Relaxed structures from a DFT study of these cases:
- the reaction Hf(NMe2)4 → C8H23HfN4* + H* (by C-H scission; Hf(NMe2)4 = tetrakis(dimethylamido)hafnium) at a full inhibitor layer of pyridine (bound by pyridine → C5H4N* + ½ H2; 4.7 per nm²), less one molecule per cell, on bare Cu(111)
- tetrakis(dimethylamido)hafnium adsorbed on a full inhibitor layer of pyridine (bound by pyridine → C5H4N* + ½ H2; 4.7 per nm²), less one molecule per cell, on bare Cu(111)
- the reaction Hf(NMe2)4 → Hf(NMe2)3* + NMe2* (Hf(NMe2)4 = tetrakis(dimethylamido)hafnium) at a full inhibitor layer of pyridine (bound by pyridine → C5H4N* + ½ H2; 4.7 per nm²), less one molecule per cell, on bare Cu(111)
- the reaction [C5H4N]* + Hf(NMe2)4 → NMe2* + [C5H4N]Hf(NMe2)3* (Hf(NMe2)4 = tetrakis(dimethylamido)hafnium) at a full inhibitor layer of pyridine (bound by pyridine → C5H4N* + ½ H2; 4.7 per nm²), less one molecule per cell, on bare Cu(111)
- the reaction Hf(NMe2)4 → Hf(NMe2)3* + NMe2* (Hf(NMe2)4 = tetrakis(dimethylamido)hafnium) at a full inhibitor layer of pyridine (bound by pyridine → C5H4N* + ½ H2; 4.7 per nm²) on bare Cu(111)
- the reaction Hf(NMe2)4 → C8H23HfN4* + H* (by C-H scission; Hf(NMe2)4 = tetrakis(dimethylamido)hafnium) at a full inhibitor layer of pyridine (bound by pyridine → C5H4N* + ½ H2; 4.7 per nm²) on bare Cu(111)
- tetrakis(dimethylamido)hafnium adsorbed on a full inhibitor layer of pyridine (bound by pyridine → C5H4N* + ½ H2; 4.7 per nm²) on bare Cu(111)
- the reaction [C5H4N]* + Hf(NMe2)4 → NMe2* + [C5H4N]Hf(NMe2)3* (Hf(NMe2)4 = tetrakis(dimethylamido)hafnium) at a full inhibitor layer of pyridine (bound by pyridine → C5H4N* + ½ H2; 4.7 per nm²) on bare Cu(111)

They can include metastable forms and reference structures, such as a clean host or a free molecule. Learned potentials proposed many of the starting structures, and made any amorphous part.

A slab (C38Cu108H48HfN10), relaxed in r2SCAN+rVV10 with the first 54 atoms held:
205
Lattice="13.0813 0 0 -6.5407 11.3288 0 0 0 30" pbc="T T F"
Cu 2.907 0 6
Cu 7.267 0 6
Cu 11.628 0 6
Cu 0.727 1.259 6
Cu 5.087 1.259 6
Cu 9.448 1.259 6
Cu -1.454 2.518 6
Cu 2.907 2.518 6
Cu 7.267 2.518 6
Cu 0.727 3.776 6
Cu 5.087 3.776 6
Cu 9.448 3.776 6
Cu -1.454 5.035 6
Cu 2.907 5.035 6
Cu 7.267 5.035 6
Cu -3.634 6.294 6
Cu 0.727 6.294 6
Cu 5.087 6.294 6
Cu -1.454 7.553 6
Cu 2.907 7.553 6
Cu 7.267 7.553 6
Cu -3.634 8.811 6
Cu 0.727 8.811 6
Cu 5.087 8.811 6
Cu -5.814 10.07 6
Cu -1.453 10.07 6
Cu 2.907 10.07 6
Cu 1.454 0 8.056
Cu 5.814 0 8.056
Cu 10.174 0 8.056
Cu -0.727 1.259 8.056
Cu 3.634 1.259 8.056
Cu 7.994 1.259 8.056
Cu 1.454 2.518 8.056
Cu 5.814 2.518 8.056
Cu 10.174 2.518 8.056
Cu -0.727 3.776 8.056
Cu 3.634 3.776 8.056
Cu 7.994 3.776 8.056
Cu -2.907 5.035 8.056
Cu 1.454 5.035 8.056
Cu 5.814 5.035 8.056
Cu -0.727 6.294 8.056
Cu 3.634 6.294 8.056
Cu 7.994 6.294 8.056
Cu -2.907 7.553 8.056
Cu 1.454 7.553 8.056
Cu 5.814 7.553 8.056
Cu -5.087 8.811 8.056
Cu -0.727 8.811 8.056
Cu 3.634 8.811 8.056
Cu -2.907 10.07 8.056
Cu 1.454 10.07 8.056
Cu 5.814 10.07 8.056
Cu 2.171 1.246 10.047
Cu 8.698 7.533 10.047
Cu -0.007 0.013 10.1
Cu 6.548 1.242 10.055
Cu 4.363 2.481 10.143
Cu 8.747 2.504 10.102
Cu -2.178 3.774 10.053
Cu 6.522 3.772 10.127
Cu 0.014 4.998 10.116
Cu 4.357 4.997 10.098
Cu 8.703 5.025 10.133
Cu -2.22 6.286 10.092
Cu 2.178 6.271 10.073
Cu -0.008 7.54 10.062
Cu 4.366 7.548 10.112
Cu -2.177 8.812 10.103
Cu 2.178 8.808 10.066
Cu 6.524 8.785 10.138
Cu -4.398 10.051 10.073
Cu -0.018 10.068 10.121
Cu 4.376 10.061 10.118
Cu -2.165 11.311 10.103
Cu 8.716 0.019 10.154
Cu 10.903 1.25 10.155
Cu -0.005 2.514 10.169
Cu 2.182 3.761 10.156
Cu 6.512 6.27 10.157
Cu 7.303 2.471 12.038
Cu -3.635 11.264 12.037
Cu 2.926 2.389 12.138
Cu 9.5 3.809 12.121
Cu -1.459 5.104 12.078
Cu 2.88 5.103 12.149
Cu 0.703 6.331 12.111
Cu -1.447 7.527 12.104
Cu 2.846 7.575 12.081
Cu -3.671 8.815 12.057
Cu 0.723 8.788 12.09
Cu 2.887 10.026 12.095
Cu -5.807 10.085 12.133
Cu 11.675 0.029 12.177
Cu 5.167 1.181 12.17
Cu 0.781 1.252 12.176
Cu -1.464 2.619 12.174
Cu 5.079 3.633 12.207
Cu 7.234 4.91 12.201
Cu 5.016 6.253 12.174
Cu -3.626 6.372 12.181
Cu 7.307 7.529 12.168
Cu 5.074 8.711 12.209
Cu -1.527 9.933 12.244
Cu 0.709 11.303 12.206
Cu 9.428 1.153 12.264
Cu 0.698 3.884 12.283
C 1.859 2.038 13.816
C 10.322 3.124 13.821
C 4.126 5.489 13.821
C 8.224 6.724 13.828
C 6.061 0.349 13.861
C 5.582 10.668 13.94
N 4.548 4.204 14.04
N 9.804 1.884 14.096
N 1.148 3.174 14.113
N 7.645 5.501 14.059
N 5.495 9.308 14.059
N -1.255 10.575 14.118
H 2.864 0.335 14.656
H -2.008 4.94 14.692
H 0.888 9.406 14.677
H 7.167 1.937 14.778
H 3.299 7.226 14.756
H -4.05 8.471 14.772
C 2.298 1.232 14.882
C 10.68 3.949 14.903
C 3.654 6.218 14.926
C 8.608 7.487 14.945
C 6.544 1.07 14.966
H -0.634 1.161 15.028
H 1.029 6.559 15.032
H -0.472 7.481 15.027
C 12.372 0.083 15.102
H 2.515 8.891 15.089
H 5.663 7.61 15.212
C 5.691 8.692 15.228
H 4.786 2.618 15.324
C 4.49 3.655 15.256
C 7.482 5.028 15.293
C 9.671 1.453 15.35
C 0.852 3.491 15.375
H 7.044 4.04 15.375
C -1.571 10.212 15.359
H 9.293 0.443 15.466
H 0.285 4.401 15.516
C 1.551 9.191 15.524
H -2.188 9.323 15.452
C 0.334 7.111 15.683
H 1.705 10.125 16.069
C 1.997 1.561 16.194
C 10.504 3.519 16.209
C 3.653 5.68 16.203
C 8.404 7.016 16.234
C 6.231 0.692 16.265
C 5.975 10.785 16.331
C 9.995 2.246 16.443
C 1.245 2.703 16.448
C 4.079 4.366 16.371
C 7.84 5.758 16.417
H -0.109 6.393 16.386
N 0.967 8.195 16.403
C 5.922 9.396 16.397
C -1.124 10.911 16.474
H 2.335 0.927 17.008
H -2.324 4.172 17.04
H 3.294 6.267 17.044
H 6.62 1.256 17.108
H 8.666 7.629 17.088
H 12.688 0.046 17.226
H 4.071 3.882 17.341
H -1.943 7.932 17.289
H 6.065 8.861 17.329
H 9.861 1.866 17.449
H 7.674 5.345 17.405
H 0.973 2.992 17.456
H -1.389 10.577 17.47
H 3.387 10.913 17.741
H 3.466 9.162 17.852
C -2.136 7.968 18.364
Hf 1.004 8.317 18.423
C 3.252 10.072 18.436
H 2.15 4.731 18.544
H -2.886 8.757 18.545
H 0.515 5.402 18.567
H -2.606 7.011 18.648
N 1.92 10.023 19
C 1.468 5.386 19.108
N -0.916 8.204 19.091
H 8.17 0.778 19.166
H 4.034 10.143 19.209
N 1.998 6.722 19.261
H 4.027 6.136 19.461
C 1.583 11.189 19.773
C 3.247 6.717 19.984
H 1.282 4.905 20.082
H 3.623 7.734 20.115
H 0.569 11.103 20.168
C -1.118 8.195 20.525
H 8.809 0.002 20.622
H -1.795 9 20.849
H -1.547 7.243 20.875
H 3.137 6.272 20.986
H -0.167 8.336 21.052

A slab (C38Cu108H48HfN10), relaxed in r2SCAN+rVV10 with the first 54 atoms held:
205
Lattice="13.0813 0 0 -6.5407 11.3288 0 0 0 30" pbc="T T F"
Cu 2.907 0 6
Cu 7.267 0 6
Cu 11.628 0 6
Cu 0.727 1.259 6
Cu 5.087 1.259 6
Cu 9.448 1.259 6
Cu -1.454 2.518 6
Cu 2.907 2.518 6
Cu 7.267 2.518 6
Cu 0.727 3.776 6
Cu 5.087 3.776 6
Cu 9.448 3.776 6
Cu -1.454 5.035 6
Cu 2.907 5.035 6
Cu 7.267 5.035 6
Cu -3.634 6.294 6
Cu 0.727 6.294 6
Cu 5.087 6.294 6
Cu -1.454 7.553 6
Cu 2.907 7.553 6
Cu 7.267 7.553 6
Cu -3.634 8.811 6
Cu 0.727 8.811 6
Cu 5.087 8.811 6
Cu -5.814 10.07 6
Cu -1.453 10.07 6
Cu 2.907 10.07 6
Cu 1.454 0 8.056
Cu 5.814 0 8.056
Cu 10.174 0 8.056
Cu -0.727 1.259 8.056
Cu 3.634 1.259 8.056
Cu 7.994 1.259 8.056
Cu 1.454 2.518 8.056
Cu 5.814 2.518 8.056
Cu 10.174 2.518 8.056
Cu -0.727 3.776 8.056
Cu 3.634 3.776 8.056
Cu 7.994 3.776 8.056
Cu -2.907 5.035 8.056
Cu 1.454 5.035 8.056
Cu 5.814 5.035 8.056
Cu -0.727 6.294 8.056
Cu 3.634 6.294 8.056
Cu 7.994 6.294 8.056
Cu -2.907 7.553 8.056
Cu 1.454 7.553 8.056
Cu 5.814 7.553 8.056
Cu -5.087 8.811 8.056
Cu -0.727 8.811 8.056
Cu 3.634 8.811 8.056
Cu -2.907 10.07 8.056
Cu 1.454 10.07 8.056
Cu 5.814 10.07 8.056
Cu 2.172 1.242 10.048
Cu 8.701 7.528 10.043
Cu 8.711 0.003 10.126
Cu 13.075 0.008 10.094
Cu 6.548 1.24 10.053
Cu 10.904 1.245 10.139
Cu 4.366 2.486 10.149
Cu 8.742 2.499 10.096
Cu 2.177 3.754 10.145
Cu 6.517 3.776 10.137
Cu 10.898 3.768 10.062
Cu 0.007 4.994 10.111
Cu 4.354 4.995 10.095
Cu 8.7 5.016 10.141
Cu -2.22 6.279 10.089
Cu 2.174 6.265 10.069
Cu 6.514 6.268 10.149
Cu -0.01 7.535 10.062
Cu 4.362 7.548 10.104
Cu -2.176 8.806 10.101
Cu 2.174 8.797 10.063
Cu 6.524 8.784 10.131
Cu -4.396 10.049 10.072
Cu -0.02 10.06 10.115
Cu 4.372 10.059 10.116
Cu -2.163 11.309 10.102
Cu -0.011 2.507 10.166
Cu 7.296 2.482 12.039
Cu -3.631 11.262 12.044
Cu 2.933 2.388 12.133
Cu 9.491 3.793 12.143
Cu -1.469 5.094 12.087
Cu 2.871 5.089 12.132
Cu 0.696 6.32 12.106
Cu -1.446 7.519 12.1
Cu 2.839 7.565 12.081
Cu -3.666 8.813 12.053
Cu 0.723 8.779 12.096
Cu 2.878 10.005 12.09
Cu -5.801 10.083 12.128
Cu 11.676 0.027 12.166
Cu 9.416 1.121 12.192
Cu 0.787 1.245 12.168
Cu 5.164 1.192 12.161
Cu -1.479 2.608 12.18
Cu 5.07 3.658 12.249
Cu 7.225 4.923 12.227
Cu 5.014 6.269 12.151
Cu -3.622 6.362 12.17
Cu 7.315 7.53 12.152
Cu 5.076 8.718 12.202
Cu -1.519 9.927 12.243
Cu 0.702 11.3 12.183
Cu 0.68 3.87 12.26
C 6.045 0.383 13.836
C 1.905 2.061 13.818
C 10.249 3.012 13.838
C 4.095 5.594 13.8
C 8.279 6.742 13.816
C 5.61 10.672 13.924
N 9.754 1.748 14.031
N 5.545 9.31 14.044
N 1.126 3.162 14.076
N 4.523 4.319 14.082
N 7.634 5.56 14.086
N -1.176 10.55 14.111
H 3.199 7.362 14.628
H 2.977 0.432 14.726
H 7.032 2.068 14.718
H -3.866 8.459 14.698
H -2.179 4.794 14.843
C 6.493 1.149 14.925
C 2.356 1.302 14.915
C 3.556 6.36 14.851
C 8.731 7.51 14.906
H -0.626 1.172 15.008
C 10.529 3.783 14.979
H -0.725 7.375 14.994
C 12.418 0.091 15.079
C 9.569 1.237 15.245
H 5.78 7.612 15.189
C 5.806 8.696 15.202
H 9.206 0.216 15.279
C 0.778 3.487 15.321
C 4.419 3.819 15.317
C 7.459 5.138 15.337
H 0.71 6.394 15.278
H 4.738 2.793 15.444
H 0.148 4.361 15.418
H 0.8 8.148 15.43
C -1.407 10.155 15.361
H 6.957 4.185 15.457
H -1.939 9.217 15.483
C 0.166 7.28 15.634
C 3.482 5.857 16.14
C 6.263 0.741 16.23
C 2.012 1.65 16.211
C 10.286 3.278 16.25
C 8.537 7.081 16.21
C 6.098 10.793 16.296
C 9.809 1.98 16.393
C 1.193 2.755 16.423
C 3.926 4.56 16.38
C 7.889 5.87 16.435
H 3.185 9.187 16.379
C 6.091 9.405 16.357
C -0.974 10.886 16.46
H -2.075 6.312 16.69
H 3.066 6.466 16.939
H 1.634 9.902 16.858
H 2.371 1.058 17.048
N -0.182 7.198 17.04
H -4.204 7.689 17.042
H 6.626 1.336 17.064
H 10.462 3.891 17.127
H -0.78 5.16 17.05
H 12.836 0.055 17.185
C 2.63 9.616 17.227
C -1.165 6.162 17.288
H 6.302 8.876 17.276
H 9.627 1.548 17.369
H 0.886 3.057 17.417
H 3.869 4.113 17.365
H 7.719 5.492 17.436
H -1.152 10.513 17.46
H 3.149 10.542 17.515
H 4.447 7.834 18.193
H -1.462 6.14 18.345
N 2.522 8.699 18.346
H 1.538 5.291 18.544
Hf 0.656 8.018 18.71
C 3.802 8.353 18.918
H -2.525 10.019 19.13
H 4.35 9.248 19.248
H -2.246 8.281 19.31
H 5.922 0.245 19.505
C 1.301 5.25 19.614
N -0.522 9.457 19.576
C -1.951 9.264 19.693
H 0.554 4.453 19.754
H 3.664 7.699 19.781
H 0.961 10.892 19.943
H 2.215 4.937 20.142
N 0.818 6.533 20.085
C -0.118 10.759 20.056
H -2.287 9.323 20.74
H -0.367 10.898 21.119
C 0.457 6.502 21.483
H -0.323 5.751 21.687
H 0.079 7.476 21.798
H 1.318 6.25 22.121

A slab (C38Cu108H48HfN10), relaxed in r2SCAN+rVV10 with the first 54 atoms held:
205
Lattice="13.0813 0 0 -6.5407 11.3288 0 0 0 30" pbc="T T F"
Cu 2.907 0 6
Cu 7.267 0 6
Cu 11.628 0 6
Cu 0.727 1.259 6
Cu 5.087 1.259 6
Cu 9.448 1.259 6
Cu -1.454 2.518 6
Cu 2.907 2.518 6
Cu 7.267 2.518 6
Cu 0.727 3.776 6
Cu 5.087 3.776 6
Cu 9.448 3.776 6
Cu -1.454 5.035 6
Cu 2.907 5.035 6
Cu 7.267 5.035 6
Cu -3.634 6.294 6
Cu 0.727 6.294 6
Cu 5.087 6.294 6
Cu -1.454 7.553 6
Cu 2.907 7.553 6
Cu 7.267 7.553 6
Cu -3.634 8.811 6
Cu 0.727 8.811 6
Cu 5.087 8.811 6
Cu -5.814 10.07 6
Cu -1.453 10.07 6
Cu 2.907 10.07 6
Cu 1.454 0 8.056
Cu 5.814 0 8.056
Cu 10.174 0 8.056
Cu -0.727 1.259 8.056
Cu 3.634 1.259 8.056
Cu 7.994 1.259 8.056
Cu 1.454 2.518 8.056
Cu 5.814 2.518 8.056
Cu 10.174 2.518 8.056
Cu -0.727 3.776 8.056
Cu 3.634 3.776 8.056
Cu 7.994 3.776 8.056
Cu -2.907 5.035 8.056
Cu 1.454 5.035 8.056
Cu 5.814 5.035 8.056
Cu -0.727 6.294 8.056
Cu 3.634 6.294 8.056
Cu 7.994 6.294 8.056
Cu -2.907 7.553 8.056
Cu 1.454 7.553 8.056
Cu 5.814 7.553 8.056
Cu -5.087 8.811 8.056
Cu -0.727 8.811 8.056
Cu 3.634 8.811 8.056
Cu -2.907 10.07 8.056
Cu 1.454 10.07 8.056
Cu 5.814 10.07 8.056
Cu 8.702 7.53 10.046
Cu 2.178 8.807 10.036
Cu -0.005 0.015 10.101
Cu 8.712 0.001 10.146
Cu 2.17 1.248 10.053
Cu 6.546 1.244 10.056
Cu 10.903 1.25 10.146
Cu 8.742 2.505 10.099
Cu 6.518 3.777 10.137
Cu 10.899 3.772 10.062
Cu 0.006 4.998 10.108
Cu 4.356 4.998 10.094
Cu 8.704 5.021 10.146
Cu -2.219 6.284 10.088
Cu 2.179 6.283 10.081
Cu 0.001 7.55 10.069
Cu 4.362 7.556 10.121
Cu -2.18 8.81 10.096
Cu 6.527 8.789 10.132
Cu -4.395 10.053 10.073
Cu -0.013 10.059 10.131
Cu 4.367 10.062 10.133
Cu -2.164 11.311 10.1
Cu -0.008 2.512 10.177
Cu 4.359 2.483 10.154
Cu 2.18 3.763 10.155
Cu 6.516 6.271 10.154
Cu 7.297 2.482 12.04
Cu -3.626 11.267 12.041
Cu -1.468 5.102 12.087
Cu 2.884 5.107 12.146
Cu 0.691 6.316 12.098
Cu -1.444 7.523 12.099
Cu 2.853 7.576 12.104
Cu -3.665 8.815 12.054
Cu 0.731 8.785 12.128
Cu 2.887 10.024 12.129
Cu -5.791 10.092 12.128
Cu 11.677 0.033 12.174
Cu 9.413 1.144 12.203
Cu 5.15 1.187 12.177
Cu 0.783 1.257 12.198
Cu 2.916 2.398 12.155
Cu -1.472 2.619 12.19
Cu 5.075 3.639 12.224
Cu 9.498 3.799 12.152
Cu 7.237 4.918 12.227
Cu 5.026 6.259 12.158
Cu -3.618 6.367 12.185
Cu 7.318 7.53 12.16
Cu 5.119 8.723 12.213
Cu -1.52 9.924 12.233
Cu 0.686 11.319 12.194
Cu 0.691 3.889 12.263
H 2.178 8.813 13.103
C 1.816 2.082 13.837
C 10.301 3.018 13.843
C 4.125 5.519 13.805
C 8.222 6.77 13.828
C 6.024 0.346 13.852
C 5.579 10.707 13.95
N 9.749 1.778 14.048
N 1.135 3.245 14.108
N 4.547 4.236 14.056
N 7.662 5.543 14.088
N 5.526 9.344 14.073
N -1.233 10.531 14.113
H 2.81 0.396 14.728
H 3.399 7.318 14.714
H -4.033 8.534 14.724
H 7.075 1.974 14.764
H -2.044 4.778 14.831
H 0.309 8.363 14.782
C 2.267 1.314 14.928
C 3.72 6.299 14.9
C 8.639 7.548 14.924
C 6.503 1.072 14.954
H -0.683 1.214 15.03
C 10.623 3.783 14.978
H 1.175 6.848 15.005
C 12.345 0.134 15.11
H 5.723 7.66 15.241
C 5.723 8.742 15.25
H 9.141 0.283 15.32
C 9.555 1.285 15.268
C 4.519 3.731 15.291
C 7.547 5.083 15.333
H 2.464 9.325 15.257
H 4.804 2.691 15.387
C 0.889 3.632 15.36
H 7.121 4.092 15.442
C -1.504 10.139 15.356
H 0.351 4.569 15.475
C 0.58 7.607 15.525
H -2.086 9.226 15.452
H -0.335 7.134 15.889
C 2.011 1.711 16.231
C 3.769 5.809 16.194
C 8.49 7.087 16.223
C 6.259 0.651 16.254
C 10.377 3.293 16.254
C 2.3 9.048 16.295
C 5.95 10.847 16.344
C 9.841 2.019 16.41
C 4.16 4.488 16.395
C 7.941 5.827 16.438
C 5.922 9.459 16.419
C 1.3 2.886 16.457
C -1.048 10.835 16.468
N 1.339 8.195 16.631
H 3.508 6.459 17.023
H 2.36 1.107 17.064
H 6.65 1.223 17.09
H 10.591 3.9 17.126
H -4.297 7.711 17.062
H 2.958 9.444 17.062
H 12.643 0.119 17.236
H -2.018 6.068 17.254
H 9.655 1.593 17.389
H 4.179 4.037 17.38
H 7.816 5.42 17.435
H 6.063 8.93 17.355
H 1.082 3.235 17.459
H -1.267 10.472 17.465
H -1.686 7.716 17.778
C -1.765 6.676 18.133
H -0.805 4.166 18.583
Hf 0.852 7.707 18.648
H 1.669 10.553 18.748
H 2.429 5.282 18.835
N -0.534 6.255 18.779
H -2.621 6.642 18.824
H 6.723 0.098 19.109
H 4.072 5.818 19.184
C -0.619 4.931 19.349
C 3.033 5.866 19.541
C 0.841 10.621 19.463
N 2.557 7.233 19.627
N 0.132 9.363 19.563
H 0.311 4.676 19.86
H -1.768 10.207 19.96
H -1.435 4.866 20.083
H 4.419 8.093 20.124
C -1.057 9.478 20.379
H 1.252 10.938 20.434
H 2.991 5.359 20.516
C 3.384 8.044 20.491
H -1.566 8.515 20.456
H 2.997 9.064 20.545
H -0.815 9.812 21.398
H 3.418 7.643 21.514

A slab (C38Cu108H48HfN10), relaxed in r2SCAN+rVV10 with the first 54 atoms held:
205
Lattice="13.0813 0 0 -6.5407 11.3288 0 0 0 30" pbc="T T F"
Cu 2.907 0 6
Cu 7.267 0 6
Cu 11.628 0 6
Cu 0.727 1.259 6
Cu 5.087 1.259 6
Cu 9.448 1.259 6
Cu -1.454 2.518 6
Cu 2.907 2.518 6
Cu 7.267 2.518 6
Cu 0.727 3.776 6
Cu 5.087 3.776 6
Cu 9.448 3.776 6
Cu -1.454 5.035 6
Cu 2.907 5.035 6
Cu 7.267 5.035 6
Cu -3.634 6.294 6
Cu 0.727 6.294 6
Cu 5.087 6.294 6
Cu -1.454 7.553 6
Cu 2.907 7.553 6
Cu 7.267 7.553 6
Cu -3.634 8.811 6
Cu 0.727 8.811 6
Cu 5.087 8.811 6
Cu -5.814 10.07 6
Cu -1.453 10.07 6
Cu 2.907 10.07 6
Cu 1.454 0 8.056
Cu 5.814 0 8.056
Cu 10.174 0 8.056
Cu -0.727 1.259 8.056
Cu 3.634 1.259 8.056
Cu 7.994 1.259 8.056
Cu 1.454 2.518 8.056
Cu 5.814 2.518 8.056
Cu 10.174 2.518 8.056
Cu -0.727 3.776 8.056
Cu 3.634 3.776 8.056
Cu 7.994 3.776 8.056
Cu -2.907 5.035 8.056
Cu 1.454 5.035 8.056
Cu 5.814 5.035 8.056
Cu -0.727 6.294 8.056
Cu 3.634 6.294 8.056
Cu 7.994 6.294 8.056
Cu -2.907 7.553 8.056
Cu 1.454 7.553 8.056
Cu 5.814 7.553 8.056
Cu -5.087 8.811 8.056
Cu -0.727 8.811 8.056
Cu 3.634 8.811 8.056
Cu -2.907 10.07 8.056
Cu 1.454 10.07 8.056
Cu 5.814 10.07 8.056
Cu 2.172 1.247 10.049
Cu 8.7 7.532 10.044
Cu 2.18 8.809 10.04
Cu -0.005 0.014 10.096
Cu 6.548 1.243 10.056
Cu 10.902 1.249 10.148
Cu 4.362 2.482 10.149
Cu 8.743 2.503 10.099
Cu 6.52 3.776 10.133
Cu 10.9 3.771 10.056
Cu 0.011 4.996 10.113
Cu 4.356 4.998 10.096
Cu 8.702 5.022 10.139
Cu -2.22 6.283 10.085
Cu 2.178 6.282 10.08
Cu 0.004 7.548 10.071
Cu 4.361 7.553 10.12
Cu -2.18 8.814 10.095
Cu 6.526 8.791 10.129
Cu -4.399 10.053 10.075
Cu -0.011 10.06 10.13
Cu 4.365 10.06 10.13
Cu -2.162 11.311 10.1
Cu 8.718 0.005 10.157
Cu -0.007 2.512 10.172
Cu 2.18 3.76 10.155
Cu 6.511 6.271 10.155
Cu 7.299 2.481 12.039
Cu -3.623 11.266 12.037
Cu 2.924 2.392 12.146
Cu 9.495 3.8 12.136
Cu -1.468 5.098 12.076
Cu 2.876 5.103 12.141
Cu 0.689 6.31 12.102
Cu -1.45 7.526 12.083
Cu 2.85 7.576 12.108
Cu -3.667 8.816 12.054
Cu 0.735 8.789 12.123
Cu 2.89 10.025 12.138
Cu -5.798 10.095 12.137
Cu 11.679 0.029 12.169
Cu 5.156 1.181 12.177
Cu 9.425 1.155 12.235
Cu 0.784 1.254 12.182
Cu -1.467 2.617 12.177
Cu 5.077 3.64 12.215
Cu 7.232 4.919 12.215
Cu 5.012 6.257 12.171
Cu -3.622 6.37 12.178
Cu 7.312 7.532 12.152
Cu 5.112 8.715 12.199
Cu -1.519 9.927 12.238
Cu 0.698 11.323 12.193
Cu 0.696 3.876 12.281
H 2.174 8.811 13.11
C 1.837 2.039 13.824
C 10.326 3.064 13.824
C 4.079 5.501 13.812
C 8.217 6.764 13.817
C 6.072 0.323 13.853
C 5.61 10.675 13.929
N 4.538 4.228 14.036
N 9.784 1.831 14.08
N 1.16 3.196 14.121
N 7.658 5.537 14.069
N 5.515 9.316 14.053
N -1.203 10.525 14.119
H 0.79 6.605 14.537
H 2.821 0.321 14.665
H 7.119 1.962 14.748
H -1.971 4.85 14.725
H -0.108 8.099 14.712
H -4.063 8.536 14.723
H 3.225 7.237 14.752
C 6.537 1.069 14.948
C 2.279 1.235 14.891
C 10.694 3.865 14.919
C 3.617 6.239 14.915
C 8.607 7.55 14.916
H -0.639 1.176 15.013
C 12.356 0.099 15.093
H 5.607 7.629 15.228
C 5.645 8.711 15.236
C 9.634 1.38 15.325
H 4.835 2.663 15.336
C 4.519 3.695 15.26
C 7.524 5.078 15.313
C 0.247 7.232 15.282
H 9.232 0.376 15.426
C 0.91 3.544 15.385
H 7.101 4.086 15.416
C -1.484 10.148 15.367
H 0.386 4.482 15.53
H -2.066 9.238 15.478
H 1.586 9.492 15.506
H -0.623 6.661 15.624
C 6.262 0.679 16.25
C 2.009 1.586 16.204
C 10.503 3.417 16.219
C 3.677 5.722 16.2
C 8.434 7.092 16.213
C 1.832 8.775 16.29
C 5.886 10.811 16.334
C 9.97 2.151 16.431
C 4.128 4.418 16.374
C 7.893 5.827 16.421
N 1.102 7.599 16.372
C 5.809 9.426 16.411
C 1.302 2.755 16.459
C -1.039 10.863 16.471
H 2.896 8.738 16.561
H 2.343 0.951 17.019
H 3.346 6.318 17.044
H 6.635 1.26 17.086
H -2.314 4.049 17.061
H -4.373 7.717 17.056
H 12.551 0.079 17.232
H 9.829 1.757 17.429
H 4.155 3.95 17.351
H 7.755 5.424 17.417
H 5.881 8.901 17.356
H 1.067 3.064 17.47
H -1.272 10.519 17.47
H -2.459 6.511 17.731
H 2.221 11.077 17.779
H -0.844 5.884 18.059
H 1.326 5.208 18.205
Hf 0.86 8.168 18.377
C -1.64 6.52 18.467
H -3.018 8.851 18.638
N -1.149 7.856 18.723
C 2.002 11.139 18.846
H 7.953 0.725 19.026
H 2.83 4.883 19.06
C 1.852 5.381 19.149
C -2.159 8.695 19.313
N 1.305 9.954 19.263
H -2.01 6.029 19.381
N 2.001 6.797 19.398
H 2.955 11.27 19.388
H -1.75 9.679 19.555
H 1.301 4.862 19.951
H -2.563 8.265 20.244
H 3.883 6.613 20.339
C 2.884 7.041 20.516
H 3.006 8.112 20.683
C 0.943 10.001 20.666
H 0.245 10.824 20.886
H 0.451 9.069 20.974
H 1.82 10.135 21.319
H 2.507 6.594 21.45
